Relaxed structures from a DFT study of Au at the Σ9 (221)[1-10] symmetric tilt grain boundary in fcc Cu

They can include metastable forms and reference structures, such as a clean host or a free molecule. Learned potentials proposed many of the starting structures, and made any amorphous part.

A periodic cell (AuCu159), relaxed in r2SCAN with the first 24 atoms held:
160
Lattice="5.0567 7.5851 0 -5.0567 7.5851 0 0 0 24.3459" pbc="T T T"
Cu 0 0.867 0.545
Cu -2.528 8.452 0.545
Cu 0 8.452 0.545
Cu 2.528 8.452 0.545
Cu -1.264 2.915 1.049
Cu 1.264 2.915 1.049
Cu -1.264 10.5 1.049
Cu 1.264 10.5 1.049
Cu -2.529 5.087 1.557
Cu 0 5.087 1.557
Cu 2.529 5.087 1.557
Cu 0 12.672 1.557
Cu -3.793 8.88 22.789
Cu -1.264 8.88 22.789
Cu 1.264 8.88 22.789
Cu 3.793 8.88 22.789
Cu -2.529 6.708 23.297
Cu 0 6.707 23.297
Cu 2.529 6.708 23.297
Cu 0 14.293 23.297
Cu -1.264 4.66 23.801
Cu 1.264 4.66 23.801
Cu -1.264 12.245 23.801
Cu 1.264 12.245 23.801
Cu -3.789 7.136 2.21
Cu -1.261 7.135 2.211
Cu 1.267 7.136 2.21
Cu 3.796 7.138 2.211
Cu 0.008 1.667 2.855
Cu -2.52 9.25 2.852
Cu 0.007 9.249 2.852
Cu 2.535 9.252 2.855
Cu -1.256 3.798 3.381
Cu 1.272 3.798 3.379
Cu -1.256 11.382 3.376
Cu 1.272 11.383 3.38
Cu -2.519 5.887 3.982
Cu 0.01 5.887 3.982
Cu 2.537 5.889 3.977
Cu 0.01 13.474 3.977
Cu -3.779 7.975 4.608
Cu -1.251 7.972 4.609
Cu 1.277 7.975 4.608
Cu 3.806 7.978 4.609
Cu 0.015 2.517 5.184
Cu -2.514 10.096 5.175
Cu 0.015 10.096 5.175
Cu 2.542 10.102 5.184
Cu -1.248 12.203 5.747
Cu -1.248 4.622 5.766
Cu 1.28 4.622 5.76
Cu 1.28 12.207 5.76
Cu -2.509 6.706 6.388
Cu 0.019 6.706 6.388
Cu 2.547 6.707 6.379
Cu 0.021 14.293 6.379
Cu -3.772 8.808 6.965
Cu -1.244 8.803 6.965
Cu 1.284 8.807 6.965
Cu 3.813 8.815 6.969
Cu 0.021 3.354 7.541
Cu -2.509 10.925 7.517
Cu 0.025 10.925 7.518
Cu 2.551 10.939 7.541
Cu -1.238 13.011 8.123
Cu -1.238 5.448 8.175
Cu 1.284 5.445 8.165
Cu 1.296 13.03 8.166
Cu -5.017 7.54 8.758
Cu -2.5 7.53 8.783
Cu 0.025 7.53 8.783
Cu 2.544 7.538 8.759
Cu -1.235 2.082 9.306
Cu 1.286 2.074 9.297
Cu -1.235 9.655 9.292
Cu 1.301 9.657 9.297
Cu 2.522 4.135 9.883
Cu -2.484 4.195 9.937
Cu 0.02 4.196 9.937
Cu 0.072 11.718 9.882
Cu -3.696 6.247 10.636
Cu 1.237 6.247 10.637
Cu -1.23 6.259 10.631
Au 3.827 6.178 10.691
Cu 0.064 0.884 11.125
Cu -2.482 8.457 11.117
Cu 0.031 8.457 11.117
Cu 2.543 8.469 11.124
Cu -1.227 2.911 11.633
Cu 1.3 2.922 11.632
Cu -1.228 10.521 11.622
Cu 1.302 10.506 11.632
Cu -2.489 6.744 12.743
Cu 0.008 6.744 12.743
Cu 2.498 6.78 12.795
Cu 0.079 14.366 12.8
Cu -1.241 4.674 13.219
Cu 1.281 4.681 13.228
Cu -1.241 12.291 13.227
Cu 1.293 12.266 13.227
Cu 0.029 2.502 13.739
Cu -2.497 10.108 13.737
Cu 0.023 10.108 13.737
Cu 2.554 10.087 13.739
Cu 3.815 8.049 14.438
Cu -3.752 8.058 14.439
Cu -1.241 8.055 14.418
Cu 1.27 8.057 14.437
Cu -2.506 5.92 15.043
Cu 0.017 5.92 15.043
Cu 2.545 5.92 15.061
Cu 0.023 13.505 15.063
Cu -1.245 3.784 15.562
Cu 1.283 3.786 15.566
Cu -1.245 11.377 15.565
Cu 1.285 11.37 15.566
Cu 0.02 1.702 16.188
Cu -2.506 9.291 16.188
Cu 0.015 9.291 16.187
Cu 2.546 9.286 16.188
Cu -3.774 7.188 16.815
Cu -1.249 7.188 16.805
Cu 1.276 7.187 16.814
Cu 3.808 7.187 16.817
Cu -2.514 5.057 17.372
Cu 0.014 5.057 17.372
Cu 2.542 5.056 17.38
Cu 0.015 12.641 17.38
Cu -1.25 2.952 17.96
Cu 1.278 2.953 17.962
Cu -1.25 10.539 17.963
Cu 1.278 10.537 17.962
Cu 0.011 0.862 18.587
Cu -2.516 8.447 18.585
Cu 0.01 8.447 18.585
Cu 2.539 8.447 18.586
Cu -3.782 6.335 19.165
Cu -1.254 6.336 19.161
Cu 1.274 6.335 19.165
Cu 3.803 6.335 19.167
Cu -2.519 4.209 19.734
Cu 0.009 4.209 19.734
Cu 2.538 4.208 19.737
Cu 0.009 11.793 19.738
Cu -1.258 2.116 20.365
Cu 1.27 2.116 20.365
Cu -1.258 9.701 20.366
Cu 1.27 9.701 20.365
Cu 0.006 0.022 20.967
Cu -2.523 7.607 20.966
Cu 0.005 7.607 20.966
Cu 2.534 7.607 20.967
Cu -1.26 5.47 21.49
Cu 1.268 5.47 21.491
Cu -1.26 13.055 21.492
Cu 1.269 13.055 21.492
Cu 0.002 3.351 22.134
Cu -2.526 10.936 22.136
Cu 0.002 10.936 22.136
Cu 2.53 10.936 22.134

A periodic cell (AuCu159), relaxed in r2SCAN with the first 24 atoms held:
160
Lattice="5.0567 7.5851 0 -5.0567 7.5851 0 0 0 24.3459" pbc="T T T"
Cu 0 0.867 0.545
Cu -2.528 8.452 0.545
Cu 0 8.452 0.545
Cu 2.528 8.452 0.545
Cu -1.264 2.915 1.049
Cu 1.264 2.915 1.049
Cu -1.264 10.5 1.049
Cu 1.264 10.5 1.049
Cu -2.529 5.087 1.557
Cu 0 5.087 1.557
Cu 2.529 5.087 1.557
Cu 0 12.672 1.557
Cu -3.793 8.88 22.789
Cu -1.264 8.88 22.789
Cu 1.264 8.88 22.789
Cu 3.793 8.88 22.789
Cu -2.529 6.708 23.297
Cu 0 6.707 23.297
Cu 2.529 6.708 23.297
Cu 0 14.293 23.297
Cu -1.264 4.66 23.801
Cu 1.264 4.66 23.801
Cu -1.264 12.245 23.801
Cu 1.264 12.245 23.801
Cu -3.789 7.143 2.213
Cu -1.26 7.143 2.213
Cu 1.268 7.143 2.212
Cu 3.797 7.143 2.212
Cu 0.008 1.676 2.856
Cu -2.52 9.261 2.857
Cu 0.008 9.261 2.856
Cu 2.536 9.261 2.856
Cu -1.256 3.812 3.381
Cu 1.273 3.811 3.382
Cu -1.256 11.396 3.382
Cu 1.273 11.397 3.381
Cu -2.518 5.906 3.983
Cu 0.01 5.906 3.982
Cu 2.539 5.905 3.981
Cu 0.01 13.491 3.982
Cu -3.779 7.998 4.613
Cu -1.249 7.998 4.614
Cu 1.279 7.997 4.612
Cu 3.807 7.997 4.612
Cu 0.016 2.538 5.184
Cu -2.513 10.123 5.187
Cu 0.016 10.123 5.184
Cu 2.544 10.124 5.184
Cu 1.282 4.649 5.762
Cu -1.247 4.651 5.76
Cu -1.247 12.234 5.762
Cu 1.281 12.236 5.76
Cu -2.507 6.745 6.387
Cu 0.022 6.741 6.388
Cu 2.55 6.739 6.387
Cu 0.02 14.326 6.387
Cu -3.772 8.843 6.98
Cu -1.241 8.843 6.98
Cu 1.287 8.842 6.974
Cu 3.813 8.842 6.974
Cu 0.022 3.387 7.533
Cu -2.505 10.97 7.54
Cu 0.025 10.972 7.533
Cu 2.552 10.974 7.533
Cu -1.239 5.494 8.155
Cu 1.292 5.487 8.16
Cu -1.236 13.072 8.16
Cu 1.295 13.079 8.155
Cu -5.033 7.573 8.791
Cu -2.5 7.577 8.785
Cu 0.034 7.572 8.791
Cu 2.557 7.568 8.785
Cu -1.239 2.12 9.3
Cu 1.277 2.136 9.307
Cu -1.217 9.721 9.307
Cu 1.299 9.705 9.3
Cu -2.495 4.243 9.909
Cu 2.562 4.248 9.915
Cu 0.019 4.25 9.902
Cu 0.048 11.836 9.902
Cu -3.773 6.264 10.604
Cu -1.215 6.263 10.604
Cu 1.301 6.282 10.612
Cu 3.824 6.282 10.612
Cu 2.568 8.467 11.124
Cu -0.027 0.892 11.152
Cu 0.106 8.477 11.153
Au -2.489 8.492 11.313
Cu -1.247 2.96 11.607
Cu 1.24 3.056 11.617
Cu 1.325 10.545 11.607
Cu -1.163 10.64 11.617
Cu 0.02 6.677 12.715
Cu 2.556 6.712 12.716
Cu 0.034 14.262 12.715
Cu -2.502 6.527 12.773
Cu -1.204 4.595 13.291
Cu 1.304 4.677 13.29
Cu 1.259 12.18 13.291
Cu -1.249 12.262 13.289
Cu 0.037 2.454 13.723
Cu 0.026 10.039 13.724
Cu 2.56 10.031 13.724
Cu -2.497 10.073 13.713
Cu -3.752 7.988 14.384
Cu -1.251 7.989 14.383
Cu 1.282 7.994 14.396
Cu 3.829 7.994 14.396
Cu -2.504 5.857 15.081
Cu 0.016 5.894 15.059
Cu 2.553 5.906 15.064
Cu 0.033 13.479 15.059
Cu -1.239 3.726 15.589
Cu 1.287 3.747 15.573
Cu -1.241 11.332 15.573
Cu 1.286 11.312 15.589
Cu 0.03 1.649 16.164
Cu -2.506 9.243 16.157
Cu 0.016 9.233 16.164
Cu 2.551 9.229 16.17
Cu -3.769 7.156 16.808
Cu -1.25 7.156 16.808
Cu 1.28 7.155 16.813
Cu 3.815 7.155 16.813
Cu -2.511 5.02 17.391
Cu 0.017 5.026 17.378
Cu 2.546 5.027 17.379
Cu 0.019 12.611 17.378
Cu -1.246 2.911 17.959
Cu 1.281 2.918 17.952
Cu -1.248 10.502 17.952
Cu 1.28 10.496 17.959
Cu 0.016 0.835 18.582
Cu -2.514 8.423 18.581
Cu 0.012 8.42 18.582
Cu 2.543 8.417 18.585
Cu -3.779 6.314 19.165
Cu -1.251 6.314 19.165
Cu 1.277 6.312 19.165
Cu 3.806 6.312 19.165
Cu -2.517 4.184 19.737
Cu 0.011 4.186 19.732
Cu 2.54 4.186 19.732
Cu 0.012 11.771 19.732
Cu -1.256 2.097 20.365
Cu 1.272 2.099 20.362
Cu -1.256 9.684 20.362
Cu 1.272 9.682 20.365
Cu -5.049 7.594 20.966
Cu -2.521 7.595 20.966
Cu 0.007 7.594 20.967
Cu 2.536 7.592 20.967
Cu -1.259 5.46 21.49
Cu 1.27 5.459 21.49
Cu -1.258 13.044 21.49
Cu 1.27 13.045 21.49
Cu 0.003 3.345 22.134
Cu -2.526 10.93 22.133
Cu 0.003 10.93 22.134
Cu 2.531 10.929 22.136

A periodic cell (AuCu159), relaxed in r2SCAN with the first 24 atoms held:
160
Lattice="5.0567 7.5851 0 -5.0567 7.5851 0 0 0 24.3459" pbc="T T T"
Cu 0 0.867 0.545
Cu -2.528 8.452 0.545
Cu 0 8.452 0.545
Cu 2.528 8.452 0.545
Cu -1.264 2.915 1.049
Cu 1.264 2.915 1.049
Cu -1.264 10.5 1.049
Cu 1.264 10.5 1.049
Cu -2.529 5.087 1.557
Cu 0 5.087 1.557
Cu 2.529 5.087 1.557
Cu 0 12.672 1.557
Cu -3.793 8.88 22.789
Cu -1.264 8.88 22.789
Cu 1.264 8.88 22.789
Cu 3.793 8.88 22.789
Cu -2.529 6.708 23.297
Cu 0 6.707 23.297
Cu 2.529 6.708 23.297
Cu 0 14.293 23.297
Cu -1.264 4.66 23.801
Cu 1.264 4.66 23.801
Cu -1.264 12.245 23.801
Cu 1.264 12.245 23.801
Cu -3.789 7.14 2.212
Cu -1.261 7.14 2.212
Cu 1.268 7.141 2.213
Cu 3.796 7.141 2.212
Cu 0.008 1.673 2.856
Cu -2.521 9.258 2.854
Cu 0.007 9.258 2.856
Cu 2.536 9.259 2.856
Cu -1.256 3.806 3.384
Cu 1.272 3.807 3.38
Cu -1.255 11.392 3.38
Cu 1.272 11.391 3.384
Cu -2.519 5.896 3.985
Cu 0.009 5.897 3.982
Cu 2.538 5.899 3.981
Cu 0.011 13.483 3.981
Cu -3.778 7.989 4.609
Cu -1.252 7.989 4.61
Cu 1.277 7.991 4.611
Cu 3.807 7.991 4.611
Cu 0.016 2.531 5.186
Cu -2.513 10.116 5.179
Cu 0.015 10.116 5.187
Cu 2.544 10.116 5.189
Cu -1.248 4.636 5.771
Cu 1.279 4.636 5.762
Cu -1.246 12.222 5.761
Cu 1.281 12.221 5.771
Cu -2.508 6.724 6.388
Cu 0.015 6.727 6.381
Cu 2.548 6.73 6.38
Cu 0.026 14.313 6.38
Cu -3.77 8.833 6.966
Cu -1.243 8.833 6.966
Cu 1.285 8.834 6.972
Cu 3.815 8.834 6.972
Cu -2.505 10.947 7.525
Cu 0.02 3.371 7.552
Cu 0.027 10.956 7.552
Cu 2.552 10.956 7.553
Cu 1.266 5.484 8.142
Cu -1.211 13.071 8.14
Cu -1.244 5.462 8.177
Cu 1.297 13.048 8.177
Cu -5.022 7.56 8.764
Cu -2.5 7.553 8.769
Cu 0.022 7.559 8.764
Cu 2.557 7.565 8.766
Cu -1.239 2.102 9.316
Cu 1.272 2.069 9.31
Cu -1.21 9.652 9.31
Cu 1.299 9.686 9.317
Cu -2.495 4.217 9.968
Cu -0.02 4.22 9.974
Au 2.563 4.244 10.044
Cu 0.09 11.805 9.973
Cu -3.747 6.285 10.611
Cu -1.241 6.285 10.61
Cu 1.262 6.356 10.607
Cu 3.864 6.358 10.607
Cu 0.032 0.847 11.122
Cu -2.489 8.43 11.116
Cu 0.048 8.432 11.122
Cu 2.568 8.45 11.127
Cu 1.257 2.831 11.703
Cu -1.236 2.891 11.653
Cu -1.178 10.416 11.703
Cu 1.313 10.477 11.653
Cu -2.503 6.697 12.725
Cu 0.019 6.693 12.726
Cu 2.554 6.693 12.715
Cu 0.032 14.278 12.727
Cu -1.242 4.65 13.235
Cu 1.286 4.646 13.239
Cu -1.238 12.231 13.239
Cu 1.29 12.235 13.235
Cu 0.015 2.487 13.779
Cu -2.499 10.075 13.776
Cu 0.044 10.073 13.781
Cu 2.558 10.07 13.761
Cu -3.768 8.015 14.4
Cu -1.24 8.015 14.4
Cu 1.291 8.006 14.397
Cu 3.815 8.006 14.397
Cu -2.507 5.9 15.042
Cu 0.02 5.897 15.042
Cu 2.55 5.894 15.038
Cu 0.022 13.482 15.042
Cu -1.246 3.769 15.58
Cu 1.284 3.767 15.582
Cu -1.241 11.352 15.582
Cu 1.288 11.354 15.581
Cu 0.018 1.669 16.179
Cu -2.508 9.255 16.181
Cu 0.022 9.254 16.179
Cu 2.548 9.255 16.173
Cu -3.777 7.166 16.803
Cu -1.247 7.166 16.803
Cu 1.281 7.164 16.801
Cu 3.808 7.164 16.801
Cu -2.513 5.043 17.378
Cu 0.016 5.042 17.377
Cu 2.544 5.041 17.376
Cu 0.016 12.627 17.378
Cu -1.25 2.932 17.958
Cu 1.278 2.932 17.96
Cu -1.249 10.517 17.96
Cu 1.28 10.518 17.958
Cu 0.011 0.844 18.581
Cu -2.517 8.429 18.581
Cu 0.012 8.429 18.581
Cu 2.54 8.43 18.578
Cu -3.782 6.324 19.163
Cu -1.253 6.324 19.163
Cu 1.276 6.324 19.162
Cu 3.804 6.324 19.162
Cu -2.518 4.196 19.733
Cu 0.01 4.196 19.733
Cu 2.538 4.196 19.733
Cu 0.01 11.781 19.733
Cu -1.258 2.105 20.362
Cu 1.271 2.105 20.363
Cu -1.258 9.69 20.363
Cu 1.271 9.69 20.362
Cu 0.006 0.014 20.966
Cu -2.522 7.599 20.966
Cu 0.006 7.599 20.966
Cu 2.534 7.6 20.965
Cu -1.259 5.465 21.49
Cu 1.269 5.465 21.49
Cu -1.259 13.05 21.49
Cu 1.269 13.05 21.49
Cu 0.002 3.347 22.133
Cu -2.526 10.933 22.133
Cu 0.002 10.933 22.133
Cu 2.53 10.932 22.133

A periodic cell (AuCu159), relaxed in r2SCAN with the first 24 atoms held:
160
Lattice="5.0567 7.5851 0 -5.0567 7.5851 0 0 0 24.3459" pbc="T T T"
Cu 0 0.867 0.545
Cu -2.528 8.452 0.545
Cu 0 8.452 0.545
Cu 2.528 8.452 0.545
Cu -1.264 2.915 1.049
Cu 1.264 2.915 1.049
Cu -1.264 10.5 1.049
Cu 1.264 10.5 1.049
Cu -2.529 5.087 1.557
Cu 0 5.087 1.557
Cu 2.529 5.087 1.557
Cu 0 12.672 1.557
Cu -3.793 8.88 22.789
Cu -1.264 8.88 22.789
Cu 1.264 8.88 22.789
Cu 3.793 8.88 22.789
Cu -2.529 6.708 23.297
Cu 0 6.707 23.297
Cu 2.529 6.708 23.297
Cu 0 14.293 23.297
Cu -1.264 4.66 23.801
Cu 1.264 4.66 23.801
Cu -1.264 12.245 23.801
Cu 1.264 12.245 23.801
Cu -3.789 7.137 2.208
Cu -1.261 7.136 2.205
Cu 1.268 7.137 2.208
Cu 3.796 7.137 2.209
Cu -2.521 9.252 2.849
Cu 0.008 9.252 2.849
Cu 0.007 1.666 2.854
Cu 2.536 9.252 2.854
Cu -1.256 3.797 3.379
Cu 1.272 3.799 3.376
Cu -1.256 11.385 3.375
Cu 1.273 11.384 3.376
Cu -2.518 5.888 3.973
Cu 0.009 5.888 3.974
Cu 2.538 5.891 3.976
Cu 0.01 13.476 3.975
Cu -3.778 7.978 4.605
Cu -1.25 7.975 4.596
Cu 1.277 7.978 4.605
Cu 3.806 7.978 4.609
Cu 0.015 2.516 5.182
Cu -2.514 10.102 5.17
Cu 0.016 10.103 5.17
Cu 2.544 10.101 5.182
Cu -1.248 4.621 5.757
Cu 1.279 4.624 5.752
Cu -1.248 12.212 5.75
Cu 1.283 12.21 5.751
Cu -2.507 6.706 6.371
Cu 0.019 6.706 6.373
Cu 2.547 6.711 6.379
Cu 0.022 14.297 6.379
Cu -1.243 8.807 6.939
Cu -3.772 8.812 6.963
Cu 1.285 8.812 6.963
Cu 3.814 8.812 6.971
Cu 0.022 3.355 7.534
Cu -2.508 10.94 7.514
Cu 0.027 10.94 7.513
Cu 2.553 10.941 7.534
Cu 1.3 13.034 8.15
Cu -1.237 5.442 8.162
Cu 1.284 5.448 8.152
Cu -1.237 13.036 8.15
Cu -2.501 7.523 8.749
Cu 0.029 7.522 8.75
Cu 2.556 7.527 8.772
Cu 0.028 15.112 8.771
Cu -1.234 9.649 9.232
Cu -1.234 2.085 9.299
Cu 1.287 2.084 9.29
Cu 1.303 9.669 9.29
Cu -2.485 4.2 9.934
Cu 0.025 4.199 9.934
Cu 2.529 4.214 9.876
Cu 0.069 11.802 9.873
Cu -3.759 6.243 10.614
Cu -1.23 6.245 10.611
Cu 1.3 6.24 10.614
Cu 3.827 6.242 10.612
Cu 0.031 0.832 11.092
Cu -2.52 8.384 11.054
Cu 0.079 8.382 11.055
Cu 2.583 8.417 11.092
Cu -1.222 2.886 11.632
Cu 1.246 2.889 11.635
Cu 1.369 10.474 11.634
Au -1.22 10.515 11.662
Cu -2.501 6.714 12.722
Cu 0.019 6.713 12.723
Cu 2.544 6.719 12.725
Cu 0.031 14.304 12.725
Cu -1.242 4.659 13.215
Cu 1.283 4.665 13.235
Cu 1.292 12.25 13.235
Cu -1.241 12.315 13.358
Cu 0.02 2.503 13.761
Cu -2.53 10.108 13.839
Cu 0.061 10.109 13.845
Cu 2.567 10.088 13.762
Cu -3.766 8.028 14.407
Cu -1.241 8.036 14.408
Cu 1.285 8.028 14.407
Cu 3.816 8.024 14.402
Cu -2.501 5.917 15.04
Cu 0.014 5.916 15.04
Cu 2.533 5.93 15.07
Cu 0.038 13.516 15.07
Cu -1.243 3.786 15.575
Cu 1.277 3.794 15.594
Cu -1.243 11.377 15.633
Cu 1.295 11.38 15.597
Cu 0.02 1.687 16.177
Cu -2.509 9.271 16.199
Cu 0.02 9.27 16.201
Cu 2.548 9.272 16.177
Cu -3.77 7.184 16.816
Cu -1.248 7.18 16.81
Cu 1.275 7.183 16.815
Cu 3.809 7.186 16.815
Cu -2.51 5.059 17.382
Cu 0.014 5.058 17.381
Cu 2.541 5.061 17.398
Cu 0.019 12.647 17.398
Cu -1.25 2.946 17.957
Cu 1.278 2.946 17.967
Cu -1.25 10.53 17.983
Cu 1.28 10.532 17.968
Cu 0.013 0.859 18.585
Cu -2.515 8.441 18.592
Cu 0.011 8.441 18.593
Cu 2.539 8.444 18.585
Cu -3.779 6.335 19.172
Cu -1.253 6.333 19.168
Cu 1.274 6.335 19.172
Cu 3.804 6.337 19.173
Cu -2.517 4.205 19.737
Cu 0.009 4.205 19.736
Cu 2.537 4.206 19.744
Cu 0.011 11.791 19.745
Cu -1.257 2.113 20.364
Cu 1.271 2.113 20.368
Cu -1.257 9.698 20.374
Cu 1.271 9.698 20.368
Cu 0.006 0.022 20.969
Cu -2.522 7.605 20.971
Cu 0.006 7.605 20.971
Cu 2.534 7.607 20.969
Cu -1.259 5.468 21.493
Cu 1.268 5.469 21.494
Cu -1.259 13.055 21.495
Cu 1.27 13.054 21.494
Cu 0.002 3.35 22.135
Cu -2.527 10.935 22.139
Cu 0.003 10.935 22.139
Cu 2.531 10.935 22.136

A periodic cell (AuCu159), relaxed in r2SCAN with the first 24 atoms held:
160
Lattice="5.0567 7.5851 0 -5.0567 7.5851 0 0 0 24.3459" pbc="T T T"
Cu 0 0.867 0.545
Cu -2.528 8.452 0.545
Cu 0 8.452 0.545
Cu 2.528 8.452 0.545
Cu -1.264 2.915 1.049
Cu 1.264 2.915 1.049
Cu -1.264 10.5 1.049
Cu 1.264 10.5 1.049
Cu -2.529 5.087 1.557
Cu 0 5.087 1.557
Cu 2.529 5.087 1.557
Cu 0 12.672 1.557
Cu -3.793 8.88 22.789
Cu -1.264 8.88 22.789
Cu 1.264 8.88 22.789
Cu 3.793 8.88 22.789
Cu -2.529 6.708 23.297
Cu 0 6.707 23.297
Cu 2.529 6.708 23.297
Cu 0 14.293 23.297
Cu -1.264 4.66 23.801
Cu 1.264 4.66 23.801
Cu -1.264 12.245 23.801
Cu 1.264 12.245 23.801
Cu -3.788 7.138 2.215
Cu -1.261 7.138 2.215
Cu 1.267 7.139 2.21
Cu 3.797 7.139 2.211
Cu 0.009 1.669 2.854
Cu -2.521 9.252 2.856
Cu 0.007 9.254 2.854
Cu 2.536 9.256 2.855
Cu -1.255 3.804 3.381
Cu 1.272 3.801 3.377
Cu -1.256 11.386 3.378
Cu 1.272 11.389 3.382
Cu -2.518 5.893 3.987
Cu 0.01 5.893 3.984
Cu 2.538 5.892 3.974
Cu 0.01 13.478 3.984
Cu -3.778 7.981 4.616
Cu -1.251 7.981 4.616
Cu 1.276 7.982 4.608
Cu 3.809 7.983 4.608
Cu 0.019 2.525 5.179
Cu -2.513 10.106 5.181
Cu 0.013 10.109 5.18
Cu 2.544 10.112 5.183
Cu -1.248 4.63 5.769
Cu 1.28 4.626 5.756
Cu -1.245 12.21 5.756
Cu 1.282 12.215 5.769
Cu -2.508 6.715 6.398
Cu 0.016 6.715 6.394
Cu 2.549 6.703 6.353
Cu 0.026 14.3 6.395
Cu -3.765 8.822 6.975
Cu -1.249 8.822 6.974
Cu 1.263 8.844 6.953
Cu 3.838 8.845 6.951
Cu 0.024 3.362 7.539
Cu -2.504 10.942 7.536
Cu 0.025 10.946 7.539
Cu 2.553 10.95 7.55
Cu 1.263 5.411 8.161
Cu -1.245 5.45 8.182
Cu -1.206 12.995 8.161
Cu 1.3 13.035 8.182
Cu -4.965 7.541 8.802
Cu -2.499 7.544 8.794
Cu -0.031 7.542 8.802
Au 2.559 7.542 8.845
Cu -1.207 2.149 9.339
Cu 1.301 2.106 9.311
Cu -1.239 9.691 9.311
Cu 1.269 9.734 9.338
Cu 2.562 4.214 9.942
Cu -2.495 4.23 9.961
Cu 0.033 4.222 9.952
Cu 0.034 11.807 9.952
Cu -3.755 6.269 10.646
Cu -1.234 6.269 10.646
Cu 1.276 6.217 10.716
Cu 3.849 6.216 10.716
Cu 0.042 0.872 11.138
Cu -2.487 8.452 11.121
Cu 0.041 8.457 11.138
Cu 2.57 8.5 11.276
Cu 1.308 2.92 11.63
Cu -1.211 2.952 11.646
Cu -1.23 10.505 11.63
Cu 1.289 10.536 11.646
Cu -2.504 6.733 12.741
Cu 0.012 6.732 12.753
Cu 2.552 6.701 12.771
Cu 0.036 14.318 12.753
Cu -1.247 4.68 13.248
Cu 1.278 4.667 13.226
Cu -1.232 12.252 13.226
Cu 1.293 12.266 13.247
Cu 0.03 2.498 13.742
Cu -2.5 10.085 13.739
Cu 0.027 10.084 13.742
Cu 2.557 10.08 13.732
Cu -3.767 8.036 14.418
Cu -1.242 8.036 14.418
Cu 1.288 8.033 14.411
Cu 3.816 8.033 14.411
Cu -2.508 5.916 15.052
Cu 0.023 5.911 15.053
Cu 2.549 5.9 15.058
Cu 0.018 13.496 15.053
Cu -1.245 3.774 15.569
Cu 1.284 3.773 15.567
Cu -1.242 11.358 15.566
Cu 1.286 11.36 15.569
Cu 0.018 1.686 16.179
Cu -2.509 9.273 16.18
Cu 0.021 9.272 16.179
Cu 2.548 9.272 16.176
Cu -3.777 7.178 16.81
Cu -1.248 7.178 16.81
Cu 1.281 7.178 16.808
Cu 3.807 7.178 16.808
Cu -2.513 5.049 17.376
Cu 0.015 5.048 17.376
Cu 2.543 5.045 17.378
Cu 0.015 12.633 17.376
Cu -1.25 2.942 17.958
Cu 1.278 2.941 17.958
Cu -1.249 10.526 17.958
Cu 1.279 10.527 17.958
Cu 0.011 0.854 18.583
Cu -2.517 8.439 18.584
Cu 0.012 8.439 18.583
Cu 2.54 8.439 18.582
Cu -3.782 6.329 19.163
Cu -1.253 6.329 19.163
Cu 1.275 6.329 19.163
Cu 3.803 6.329 19.163
Cu -2.519 4.202 19.733
Cu 0.01 4.202 19.733
Cu 2.538 4.201 19.735
Cu 0.01 11.787 19.733
Cu -1.258 2.11 20.363
Cu 1.271 2.11 20.363
Cu -1.258 9.695 20.364
Cu 1.271 9.695 20.363
Cu 0.006 0.018 20.966
Cu -2.523 7.603 20.966
Cu 0.006 7.603 20.966
Cu 2.534 7.603 20.966
Cu -1.259 5.467 21.491
Cu 1.269 5.467 21.49
Cu -1.259 13.052 21.49
Cu 1.269 13.052 21.491
Cu 0.002 3.349 22.133
Cu -2.526 10.934 22.134
Cu 0.002 10.934 22.134
Cu 2.53 10.934 22.134
